Relaxed crystal structures

LaEuAl4 (F-43m), relaxed in r2SCAN:
{"group": "F-43m", "cell": {"a": 8.08}, "sites": [["La", "4a", 0, 0, 0], ["Eu", "4c", 0.25, 0.25, 0.25], ["Al", "16e", 0.625, 0.625, 0.625]]}

La2ThAl4 (Immm), relaxed in r2SCAN:
{"group": "Immm", "cell": {"a": 4.385, "b": 19.811, "c": 4.358}, "sites": [["Th", "2c", 0.5, 0.5, 0], ["La", "4g", 0, 0.1867, 0], ["Al", "4g", 0, 0.3662, 0], ["Al", "4h", 0, 0.4364, 0.5]]}

LaThAl3 (Cmcm), relaxed in r2SCAN:
{"group": "Cmcm", "cell": {"a": 4.328, "b": 27.42, "c": 4.37}, "sites": [["Th", "4c", 0, 0.4308, 0.25], ["La", "4c", 0, 0.7048, 0.25], ["Al", "4c", 0, 0.0232, 0.25], ["Al", "4c", 0, 0.1154, 0.25], ["Al", "4c", 0, 0.8342, 0.25]]}

LaY2Al4 (Immm), relaxed in r2SCAN:
{"group": "Immm", "cell": {"a": 4.409, "b": 18.916, "c": 4.31}, "sites": [["La", "2c", 0.5, 0.5, 0], ["Y", "4g", 0, 0.1868, 0], ["Al", "4g", 0, 0.3549, 0], ["Al", "4h", 0, 0.4316, 0.5]]}

LaGd2Al4 (Immm), relaxed in r2SCAN:
{"group": "Immm", "cell": {"a": 4.198, "b": 19.447, "c": 4.394}, "sites": [["La", "2c", 0.5, 0.5, 0], ["Gd", "4g", 0, 0.1917, 0], ["Al", "4g", 0, 0.3587, 0], ["Al", "4h", 0, 0.4323, 0.5]]}

La2Al3Si (Pmm2), relaxed in r2SCAN:
{"group": "Pmm2", "cell": {"a": 4.463, "b": 4.35, "c": 7.535}, "sites": [["La", "1a", 0, 0, 0], ["La", "1b", 0, 0.5, 0.4855], ["Si", "1c", 0.5, 0, 0.3269], ["Al", "1c", 0.5, 0, 0.6545], ["Al", "1d", 0.5, 0.5, 0.1618], ["Al", "1d", 0.5, 0.5, 0.8237]]}

LaThAl3 (Cmcm), relaxed in r2SCAN:
{"group": "Cmcm", "cell": {"a": 4.453, "b": 27.067, "c": 4.356}, "sites": [["La", "4c", 0, 0.4266, 0.25], ["Th", "4c", 0, 0.706, 0.25], ["Al", "4c", 0, 0.024, 0.25], ["Al", "4c", 0, 0.1193, 0.25], ["Al", "4c", 0, 0.8267, 0.25]]}
